Relaxed structures from a DFT study of a Si vacancy near the interface of pseudomorphic Si0.5Ge0.5 on Si(001)

They can include metastable forms and reference structures, such as a clean host or a free molecule. Learned potentials proposed many of the starting structures, and made any amorphous part.

A periodic cell (Ge60Si179, charge +1, net moment 1 μB), relaxed in r2SCAN:
239
Lattice="12.174 0 0 0 12.174 0 0 0 33.1968" pbc="T T T"
Ge 7.908 0.597 0.703
Si 11.589 1.819 0.686
Si 3.044 3.023 0.742
Si 6.674 4.266 0.684
Ge 10.344 5.473 0.68
Ge 1.833 6.672 0.726
Si 5.465 7.965 0.7
Ge 9.116 9.164 0.713
Ge 0.626 10.313 0.711
Si 4.267 11.573 0.737
Ge 0.024 0.024 2.122
Si 3.651 1.209 2.123
Ge 7.249 2.454 2.12
Ge 10.995 3.631 2.11
Si 2.413 4.819 2.121
Ge 6.073 6.11 2.064
Ge 9.782 7.319 2.139
Si 1.226 8.499 2.133
Si 4.891 9.764 2.107
Si 8.479 10.964 2.137
Si 1.86 0.619 3.524
Si 5.442 1.797 3.528
Ge 9.125 3.048 3.53
Si 0.625 4.264 3.529
Ge 4.228 5.48 3.508
Ge 7.896 6.735 3.536
Si 11.632 7.885 3.526
Ge 3.053 9.154 3.517
Si 6.679 10.368 3.52
Ge 10.316 11.564 3.516
Si 6.076 0.003 4.91
Si 0.019 6.072 4.896
Si 3.643 7.311 4.908
Si 7.279 8.569 4.905
Ge 10.989 9.708 4.912
Si 2.461 11.008 4.913
Ge 9.722 1.219 4.998
Ge 1.222 2.436 4.951
Ge 4.858 3.625 4.951
Ge 8.493 4.879 4.971
Si 7.846 0.626 6.334
Ge 1.839 6.669 6.317
Ge 5.465 7.914 6.298
Ge 9.118 9.1 6.325
Ge 0.639 10.425 6.341
Si 4.259 11.605 6.285
Si 11.574 1.825 6.379
Si 3.032 3.067 6.375
Si 6.681 4.229 6.359
Ge 10.39 5.486 6.354
Si 7.258 2.425 7.723
Si 10.99 3.636 7.733
Ge 1.197 8.53 7.744
Ge 4.839 9.787 7.709
Ge 8.543 10.996 7.726
Si 0.003 0.048 7.788
Ge 3.651 1.224 7.75
Si 2.457 4.865 7.757
Ge 6.075 6.062 7.756
Si 9.716 7.292 7.759
Si 5.476 1.877 9.148
Ge 9.126 3.026 9.08
Si 7.917 6.706 9.12
Ge 6.691 10.38 9.149
Si 10.376 11.558 9.14
Si 1.814 0.631 9.169
Ge 0.625 4.249 9.169
Si 4.238 5.465 9.158
Ge 11.524 7.906 9.187
Ge 3.022 9.166 9.194
Si 4.821 3.658 10.531
Ge 8.512 4.887 10.511
Ge 6.101 0.074 10.574
Ge 9.73 1.191 10.55
Si 1.263 2.425 10.583
Si 0.027 6.082 10.578
Ge 3.658 7.287 10.598
Ge 7.306 8.508 10.56
Si 10.915 9.763 10.551
Si 2.384 11.014 10.555
Ge 6.655 4.253 11.931
Si 9.126 9.179 11.943
Si 7.928 0.631 12.007
Ge 11.595 1.808 11.975
Si 3.053 3.059 11.97
Ge 10.358 5.487 11.957
Si 1.817 6.65 11.978
Si 5.498 7.912 11.982
Ge 0.563 10.382 11.962
Ge 4.212 11.618 11.958
Si 7.31 2.46 13.341
Ge 1.22 8.504 13.35
Si 8.564 10.977 13.335
Si 12.124 0.003 13.424
Si 3.645 1.263 13.367
Ge 10.937 3.639 13.425
Si 2.418 4.853 13.37
Ge 6.051 6.094 13.409
Ge 9.693 7.351 13.362
Ge 4.893 9.765 13.361
Ge 1.823 0.621 14.755
Ge 5.509 1.831 14.782
Si 9.049 3.045 14.786
Si 0.612 4.269 14.767
Si 4.204 5.46 14.787
Si 7.904 6.684 14.78
Ge 11.542 7.96 14.804
Ge 3.078 9.096 14.802
Ge 6.771 10.429 14.797
Si 10.293 11.582 14.799
Si 8.495 4.875 16.148
Si 6.38 0.139 16.237
Ge 9.363 1.151 16.236
Ge 1.11 2.436 16.195
Si 4.818 3.662 16.159
Ge 12.172 6.075 16.191
Si 3.661 7.258 16.193
Ge 7.337 8.52 16.187
Si 10.974 9.813 16.188
Ge 2.548 10.995 16.206
Si 6.673 4.239 17.506
Si 10.303 5.457 17.549
Si 11.374 1.774 17.562
Si 3.02 3.03 17.559
Si 1.848 6.695 17.575
Si 5.478 7.887 17.554
Si 9.175 9.175 17.572
Si 0.643 10.377 17.563
Si 4.477 11.626 17.562
Si 12.149 0.005 18.915
Si 3.672 1.213 18.908
Si 7.301 2.444 18.892
Si 10.928 3.643 18.915
Si 2.437 4.858 18.922
Si 6.092 6.066 18.92
Si 9.749 7.31 18.908
Si 1.225 8.53 18.911
Si 4.902 9.737 18.91
Si 8.52 10.965 18.948
Si 1.828 0.604 20.256
Si 5.502 1.798 20.259
Si 9.123 3.007 20.265
Si 0.603 4.245 20.265
Si 4.269 5.46 20.277
Si 7.923 6.686 20.264
Si 11.575 7.904 20.272
Si 3.057 9.14 20.262
Si 6.712 10.325 20.287
Si 10.345 11.555 20.289
Si 9.74 1.203 21.649
Si 1.222 2.424 21.626
Si 4.892 3.644 21.635
Si 8.513 4.857 21.628
Si 0.005 6.074 21.629
Si 3.661 7.304 21.624
Si 7.315 8.499 21.649
Si 10.959 9.721 21.642
Si 2.433 10.955 21.628
Si 6.094 12.156 21.639
Si 7.916 0.592 23.005
Si 11.575 1.816 22.997
Si 3.053 3.026 22.985
Si 6.705 4.247 23.003
Si 10.355 5.457 22.986
Si 1.835 6.686 22.986
Si 5.481 7.897 22.998
Si 9.139 9.112 23.004
Si 0.614 10.337 22.996
Si 4.26 11.558 22.993
Si 2.447 4.861 24.347
Si 3.655 1.208 24.357
Si 7.312 2.42 24.364
Si 10.965 3.641 24.358
Si 6.09 6.075 24.364
Si 9.743 7.282 24.357
Si 1.223 8.508 24.354
Si 4.871 9.729 24.353
Si 8.525 10.94 24.363
Si 0.003 12.162 24.358
Si 1.829 0.602 25.717
Si 5.482 1.816 25.718
Si 9.14 3.031 25.721
Si 0.619 4.255 25.714
Si 4.264 5.463 25.72
Si 7.92 6.68 25.722
Si 11.572 7.898 25.716
Si 3.047 9.12 25.714
Si 6.696 10.334 25.718
Si 10.351 11.554 25.721
Si 9.745 1.206 27.086
Si 1.223 2.431 27.078
Si 4.875 3.64 27.083
Si 8.527 4.854 27.084
Si 0.007 6.079 27.082
Si 3.653 7.294 27.076
Si 7.306 8.509 27.08
Si 10.958 9.727 27.08
Si 2.438 10.949 27.073
Si 6.088 12.163 27.078
Si 7.912 0.6 28.441
Si 11.574 1.821 28.442
Si 3.048 3.038 28.442
Si 6.7 4.247 28.446
Si 10.353 5.469 28.444
Si 1.831 6.693 28.444
Si 5.479 7.898 28.436
Si 9.13 9.123 28.443
Si 0.615 10.343 28.435
Si 4.262 11.557 28.437
Si 3.653 1.21 29.801
Si 7.302 2.42 29.81
Si 10.964 3.644 29.807
Si 2.443 4.868 29.804
Si 6.084 6.074 29.802
Si 9.734 7.295 29.803
Si 1.221 8.525 29.802
Si 4.871 9.727 29.79
Si 8.521 10.953 29.805
Si 0.014 12.17 29.801
Si 1.839 0.601 31.175
Si 5.468 1.823 31.172
Si 9.134 3.033 31.163
Si 0.622 4.251 31.163
Si 4.263 5.475 31.177
Si 7.902 6.691 31.164
Si 11.563 7.915 31.152
Si 3.052 9.13 31.163
Si 6.686 10.344 31.157
Si 10.358 11.569 31.154
Si 9.767 1.218 32.526
Si 1.238 2.431 32.539
Si 4.848 3.643 32.545
Si 8.488 4.851 32.512
Si 0.007 6.088 32.495
Si 3.67 7.315 32.529
Si 7.28 8.52 32.52
Si 10.956 9.744 32.505
Si 2.473 10.955 32.536
Si 6.058 12.161 32.522

A periodic cell (Ge60Si179, charge +1, net moment 1 μB), relaxed in r2SCAN:
239
Lattice="12.174 0 0 0 12.174 0 0 0 33.1968" pbc="T T T"
Ge 7.907 0.597 0.703
Si 11.587 1.82 0.686
Si 3.042 3.024 0.742
Si 6.672 4.267 0.683
Ge 10.342 5.474 0.679
Ge 1.831 6.673 0.727
Si 5.463 7.966 0.7
Ge 9.114 9.165 0.713
Ge 0.625 10.314 0.711
Si 4.265 11.574 0.737
Ge 0.023 0.023 2.122
Si 3.65 1.208 2.123
Ge 7.248 2.453 2.119
Ge 10.994 3.63 2.11
Si 2.412 4.819 2.121
Ge 6.073 6.11 2.064
Ge 9.783 7.319 2.139
Si 1.225 8.499 2.133
Si 4.89 9.763 2.107
Si 8.478 10.963 2.137
Si 1.861 0.612 3.525
Si 5.443 1.789 3.526
Ge 9.126 3.04 3.529
Si 0.625 4.257 3.528
Ge 4.229 5.474 3.508
Ge 7.898 6.727 3.536
Si 11.633 7.879 3.526
Ge 3.054 9.147 3.517
Si 6.68 10.361 3.52
Ge 10.317 11.556 3.517
Ge 4.86 3.617 4.95
Si 0.023 6.064 4.896
Si 3.646 7.303 4.908
Si 7.284 8.56 4.905
Ge 10.991 9.7 4.914
Si 2.462 10.999 4.914
Si 6.078 12.169 4.909
Ge 9.724 1.211 4.999
Ge 1.223 2.427 4.95
Ge 8.497 4.87 4.971
Si 7.85 0.612 6.333
Ge 1.844 6.655 6.318
Ge 5.471 7.9 6.296
Ge 9.122 9.085 6.327
Ge 0.643 10.411 6.344
Si 4.263 11.592 6.285
Si 11.578 1.811 6.38
Si 3.036 3.053 6.372
Si 6.685 4.214 6.357
Ge 10.396 5.471 6.354
Ge 3.656 1.21 7.749
Si 7.264 2.41 7.722
Si 10.997 3.62 7.734
Ge 1.203 8.512 7.746
Ge 4.848 9.772 7.706
Ge 8.55 10.982 7.726
Si 0.009 0.033 7.79
Si 2.464 4.848 7.756
Ge 6.081 6.045 7.754
Si 9.723 7.272 7.76
Si 5.482 1.859 9.147
Ge 9.132 3.007 9.079
Si 7.922 6.684 9.12
Ge 6.698 10.362 9.149
Si 10.383 11.539 9.142
Si 1.821 0.614 9.169
Ge 0.634 4.231 9.17
Si 4.247 5.443 9.157
Ge 11.53 7.883 9.189
Ge 3.033 9.147 9.189
Si 4.831 3.635 10.536
Ge 8.52 4.862 10.514
Si 10.924 9.739 10.549
Si 2.399 10.993 10.547
Ge 6.111 0.056 10.573
Ge 9.739 1.173 10.55
Si 1.275 2.406 10.586
Si 0.034 6.057 10.583
Ge 3.665 7.263 10.593
Ge 7.314 8.485 10.556
Ge 6.663 4.229 11.939
Si 9.133 9.155 11.938
Si 7.938 0.61 12.007
Ge 11.603 1.794 11.975
Si 3.066 3.039 11.978
Ge 10.361 5.461 11.964
Si 1.827 6.629 11.978
Si 5.503 7.889 11.976
Ge 0.58 10.361 11.95
Ge 4.221 11.604 11.958
Ge 1.23 8.484 13.343
Si 8.579 10.95 13.325
Si 3.664 1.241 13.378
Si 7.326 2.43 13.355
Ge 10.938 3.608 13.439
Si 2.427 4.833 13.374
Ge 6.057 6.072 13.409
Ge 9.7 7.326 13.363
Ge 4.898 9.738 13.351
Si 12.15 12.152 13.402
Ge 1.829 0.613 14.753
Ge 5.527 1.816 14.803
Si 9.055 3.006 14.814
Si 0.616 4.254 14.768
Si 4.212 5.442 14.793
Si 7.91 6.649 14.782
Ge 11.553 7.937 14.798
Ge 3.083 9.083 14.801
Ge 6.777 10.402 14.779
Si 10.323 11.562 14.769
Si 6.384 0.076 16.238
Ge 9.403 1.068 16.238
Ge 1.121 2.426 16.197
Si 4.833 3.649 16.175
Si 8.493 4.84 16.164
Ge 0.004 6.059 16.191
Si 3.664 7.245 16.195
Ge 7.335 8.489 16.174
Si 10.994 9.795 16.166
Ge 2.551 10.984 16.202
Si 6.67 4.236 17.536
Si 10.3 5.462 17.547
Si 9.177 9.176 17.539
Si 11.379 1.781 17.56
Si 3.02 3.035 17.564
Si 1.845 6.696 17.575
Si 5.474 7.892 17.556
Si 0.641 10.38 17.558
Si 4.467 11.631 17.565
Si 12.164 0.018 18.91
Si 3.679 1.226 18.915
Si 7.282 2.428 18.928
Si 10.911 3.644 18.92
Si 2.432 4.864 18.927
Si 6.084 6.069 18.917
Si 9.741 7.313 18.91
Si 1.223 8.537 18.907
Si 4.886 9.74 18.904
Si 8.535 10.954 18.92
Si 1.83 0.623 20.259
Si 5.475 1.85 20.293
Si 9.097 3.05 20.28
Si 0.588 4.258 20.262
Si 4.258 5.479 20.283
Si 7.909 6.709 20.263
Si 11.567 7.922 20.265
Si 3.045 9.154 20.265
Si 6.693 10.381 20.26
Si 10.337 11.608 20.267
Si 6.08 0.017 21.642
Si 9.726 1.238 21.649
Si 1.215 2.443 21.628
Si 8.511 4.887 21.642
Si 12.168 6.09 21.628
Si 3.651 7.321 21.625
Si 7.317 8.535 21.628
Si 10.938 9.743 21.623
Si 2.428 10.973 21.628
Si 4.865 3.671 21.659
Si 7.905 0.619 23.005
Si 11.563 1.84 22.996
Si 3.031 3.058 23.001
Si 6.692 4.279 23.007
Si 10.344 5.492 22.995
Si 1.822 6.709 22.986
Si 5.474 7.936 22.985
Si 9.127 9.146 22.999
Si 0.597 10.369 22.983
Si 4.25 11.58 22.996
Si 1.205 8.534 24.345
Si 12.166 0.012 24.358
Si 3.645 1.232 24.358
Si 7.302 2.448 24.364
Si 10.955 3.666 24.358
Si 2.427 4.888 24.357
Si 6.086 6.11 24.358
Si 9.736 7.315 24.36
Si 4.862 9.753 24.354
Si 8.516 10.968 24.364
Si 1.82 0.622 25.717
Si 5.473 1.838 25.718
Si 9.131 3.053 25.721
Si 0.604 4.279 25.721
Si 4.256 5.494 25.714
Si 7.91 6.708 25.722
Si 11.562 7.928 25.719
Si 3.033 9.143 25.709
Si 6.687 10.356 25.719
Si 10.342 11.576 25.723
Si 6.081 0.01 27.078
Si 9.737 1.228 27.086
Si 1.215 2.451 27.078
Si 4.868 3.665 27.077
Si 8.519 4.878 27.083
Si 12.168 6.102 27.085
Si 3.641 7.317 27.074
Si 7.298 8.532 27.082
Si 10.951 9.751 27.085
Si 2.43 10.968 27.073
Si 7.905 0.617 28.441
Si 11.568 1.837 28.443
Si 3.043 3.057 28.439
Si 6.693 4.265 28.444
Si 10.343 5.487 28.445
Si 1.822 6.709 28.444
Si 5.469 7.916 28.435
Si 9.123 9.141 28.445
Si 0.609 10.361 28.438
Si 4.255 11.573 28.436
Si 0.009 0.012 29.803
Si 3.648 1.226 29.799
Si 7.296 2.436 29.809
Si 10.957 3.659 29.806
Si 2.436 4.882 29.803
Si 6.075 6.09 29.8
Si 9.727 7.311 29.805
Si 1.215 8.54 29.803
Si 4.864 9.743 29.791
Si 8.516 10.969 29.806
Si 1.836 0.612 31.175
Si 5.464 1.832 31.171
Si 9.129 3.042 31.162
Si 0.618 4.26 31.163
Si 4.258 5.484 31.176
Si 7.895 6.701 31.164
Si 11.559 7.924 31.153
Si 3.047 9.139 31.163
Si 6.682 10.353 31.157
Si 10.354 11.579 31.155
Si 9.764 1.225 32.526
Si 1.234 2.439 32.539
Si 4.844 3.651 32.545
Si 8.483 4.859 32.511
Si 0.004 6.096 32.495
Si 3.666 7.322 32.529
Si 7.276 8.527 32.52
Si 10.953 9.751 32.506
Si 2.47 10.963 32.535
Si 6.054 12.168 32.522

A periodic cell (Ge60Si179, charge +2), relaxed in r2SCAN:
239
Lattice="12.174 0 0 0 12.174 0 0 0 33.1968" pbc="T T T"
Ge 7.915 0.597 0.694
Si 11.595 1.821 0.678
Si 3.049 3.024 0.734
Si 6.679 4.266 0.674
Ge 10.349 5.473 0.668
Ge 1.837 6.674 0.716
Si 5.468 7.967 0.69
Ge 9.121 9.164 0.704
Ge 0.631 10.314 0.701
Si 4.272 11.575 0.729
Ge 0.027 0.026 2.115
Si 3.655 1.211 2.117
Ge 7.253 2.455 2.113
Ge 10.998 3.634 2.103
Si 2.416 4.823 2.112
Ge 6.077 6.112 2.054
Ge 9.787 7.32 2.131
Si 1.229 8.502 2.124
Si 4.895 9.765 2.099
Si 8.483 10.964 2.13
Si 1.866 0.613 3.516
Si 5.45 1.793 3.52
Ge 9.132 3.042 3.522
Si 0.632 4.261 3.521
Ge 4.236 5.476 3.498
Ge 7.903 6.728 3.525
Si 11.64 7.88 3.518
Ge 3.06 9.149 3.506
Si 6.686 10.361 3.51
Ge 10.323 11.559 3.507
Ge 1.225 2.432 4.942
Ge 4.866 3.625 4.945
Si 0.028 6.069 4.894
Si 3.648 7.307 4.898
Si 7.285 8.561 4.9
Ge 10.992 9.703 4.908
Si 2.465 11.001 4.908
Si 6.083 12.171 4.902
Ge 9.727 1.215 4.997
Ge 8.498 4.876 4.968
Si 7.852 0.616 6.327
Ge 10.399 5.475 6.347
Ge 1.855 6.661 6.316
Ge 5.473 7.9 6.29
Ge 9.124 9.088 6.321
Ge 0.647 10.41 6.337
Si 4.27 11.591 6.275
Si 11.584 1.814 6.373
Si 3.04 3.059 6.36
Si 6.689 4.224 6.357
Ge 3.66 1.216 7.731
Si 7.266 2.417 7.721
Si 10.999 3.628 7.729
Ge 1.206 8.518 7.749
Ge 4.839 9.77 7.702
Ge 8.544 10.985 7.725
Si 0.011 0.034 7.784
Si 2.477 4.855 7.752
Ge 6.081 6.057 7.763
Si 9.721 7.279 7.762
Si 1.834 0.615 9.149
Si 5.479 1.866 9.136
Ge 9.137 3.014 9.074
Si 7.925 6.698 9.13
Ge 6.692 10.355 9.141
Si 10.382 11.544 9.132
Ge 0.643 4.245 9.152
Si 4.257 5.443 9.171
Ge 11.53 7.889 9.189
Ge 3.034 9.146 9.198
Ge 6.078 0.051 10.549
Ge 9.742 1.181 10.545
Si 1.297 2.423 10.547
Ge 8.52 4.868 10.518
Si 2.396 11.005 10.549
Si 4.851 3.632 10.552
Si 0.042 6.065 10.582
Ge 3.662 7.261 10.606
Ge 7.311 8.502 10.576
Si 10.913 9.749 10.552
Ge 11.638 1.816 11.923
Ge 0.57 10.371 11.939
Si 7.91 0.596 11.957
Si 3.063 3.049 11.968
Ge 6.698 4.208 11.967
Ge 10.365 5.482 11.955
Si 1.819 6.64 11.992
Si 5.505 7.877 11.988
Si 9.137 9.179 11.961
Ge 4.212 11.601 11.963
Si 8.57 11.005 13.34
Si 12.131 0.014 13.38
Si 3.646 1.26 13.369
Si 7.366 2.373 13.37
Ge 10.95 3.609 13.405
Si 2.426 4.839 13.381
Ge 6.07 6.053 13.421
Ge 9.692 7.335 13.375
Ge 1.212 8.509 13.351
Ge 4.9 9.73 13.352
Ge 1.8 0.644 14.745
Si 10.246 11.883 14.741
Ge 5.511 1.806 14.77
Si 9.219 2.703 14.784
Si 0.597 4.291 14.763
Si 4.216 5.437 14.797
Si 7.952 6.545 14.792
Ge 11.509 8.063 14.804
Ge 3.071 9.096 14.797
Ge 6.782 10.352 14.764
Si 8.565 4.644 16.129
Si 10.905 10.005 16.149
Si 6.29 0.041 16.188
Ge 1.012 2.431 16.211
Si 4.821 3.63 16.169
Ge 12.147 6.128 16.178
Si 3.661 7.253 16.185
Ge 7.366 8.435 16.177
Ge 2.507 11.001 16.194
Ge 8.282 0.738 17.533
Si 2.981 3.026 17.549
Si 6.683 4.238 17.516
Si 10.304 5.431 17.537
Si 5.479 7.895 17.544
Si 9.193 9.169 17.547
Si 0.604 10.406 17.545
Si 11.239 1.747 17.59
Si 1.839 6.707 17.561
Si 4.411 11.614 17.553
Si 12.141 0.023 18.926
Si 3.671 1.227 18.901
Si 7.332 2.471 18.925
Si 10.916 3.644 18.937
Si 2.429 4.867 18.909
Si 6.103 6.078 18.891
Si 9.757 7.302 18.878
Si 1.211 8.549 18.886
Si 4.901 9.746 18.893
Si 8.576 10.963 18.932
Si 3.05 9.154 20.243
Si 1.834 0.626 20.258
Si 5.494 1.833 20.268
Si 9.115 3.084 20.326
Si 0.611 4.248 20.268
Si 4.275 5.475 20.257
Si 7.926 6.715 20.251
Si 11.579 7.903 20.258
Si 6.712 10.367 20.263
Si 10.37 11.546 20.324
Si 6.093 0.009 21.629
Si 9.738 1.226 21.645
Si 1.226 2.438 21.633
Si 4.883 3.664 21.63
Si 0.006 6.084 21.626
Si 3.659 7.317 21.604
Si 7.32 8.535 21.622
Si 2.434 10.965 21.618
Si 8.521 4.915 21.659
Si 10.973 9.713 21.653
Si 7.915 0.615 23.001
Si 11.572 1.831 22.997
Si 3.056 3.052 22.991
Si 6.698 4.281 23.003
Si 10.362 5.495 23.004
Si 1.841 6.7 22.978
Si 5.485 7.926 22.974
Si 9.138 9.128 23.002
Si 0.624 10.346 22.997
Si 4.261 11.576 22.985
Si 3.656 1.226 24.35
Si 2.442 4.88 24.349
Si 4.872 9.746 24.343
Si 0.004 0.003 24.353
Si 7.308 2.447 24.356
Si 10.964 3.661 24.356
Si 6.084 6.106 24.356
Si 9.746 7.312 24.369
Si 1.229 8.521 24.353
Si 8.524 10.961 24.357
Si 1.831 0.618 25.712
Si 5.483 1.834 25.713
Si 9.138 3.05 25.716
Si 0.617 4.274 25.714
Si 4.264 5.488 25.716
Si 7.917 6.7 25.72
Si 11.576 7.923 25.721
Si 3.053 9.134 25.711
Si 6.697 10.351 25.712
Si 10.353 11.571 25.717
Si 6.088 0.006 27.071
Si 9.744 1.224 27.078
Si 1.223 2.447 27.073
Si 4.874 3.659 27.074
Si 8.524 4.872 27.08
Si 0.004 6.096 27.081
Si 3.652 7.312 27.077
Si 7.304 8.527 27.077
Si 10.96 9.749 27.081
Si 2.439 10.965 27.068
Si 7.914 0.612 28.434
Si 11.575 1.834 28.435
Si 3.05 3.052 28.435
Si 6.7 4.26 28.44
Si 10.352 5.483 28.439
Si 1.831 6.706 28.442
Si 5.48 7.911 28.434
Si 9.131 9.137 28.439
Si 0.618 10.36 28.433
Si 4.264 11.57 28.431
Si 0.016 0.012 29.797
Si 3.654 1.224 29.794
Si 7.302 2.433 29.803
Si 10.963 3.657 29.799
Si 2.443 4.88 29.798
Si 6.083 6.086 29.797
Si 9.733 7.309 29.797
Si 1.221 8.539 29.797
Si 4.87 9.742 29.786
Si 8.521 10.967 29.799
Si 11.565 7.923 31.145
Si 10.361 11.577 31.147
Si 1.843 0.61 31.168
Si 5.471 1.83 31.165
Si 9.137 3.039 31.154
Si 0.625 4.258 31.155
Si 4.265 5.482 31.17
Si 7.904 6.699 31.157
Si 3.053 9.138 31.156
Si 6.69 10.353 31.151
Si 9.769 1.226 32.519
Si 1.24 2.44 32.533
Si 4.849 3.65 32.538
Si 8.489 4.858 32.503
Si 0.009 6.096 32.486
Si 3.671 7.323 32.52
Si 7.281 8.527 32.512
Si 10.958 9.752 32.498
Si 2.476 10.964 32.529
Si 6.059 12.169 32.516
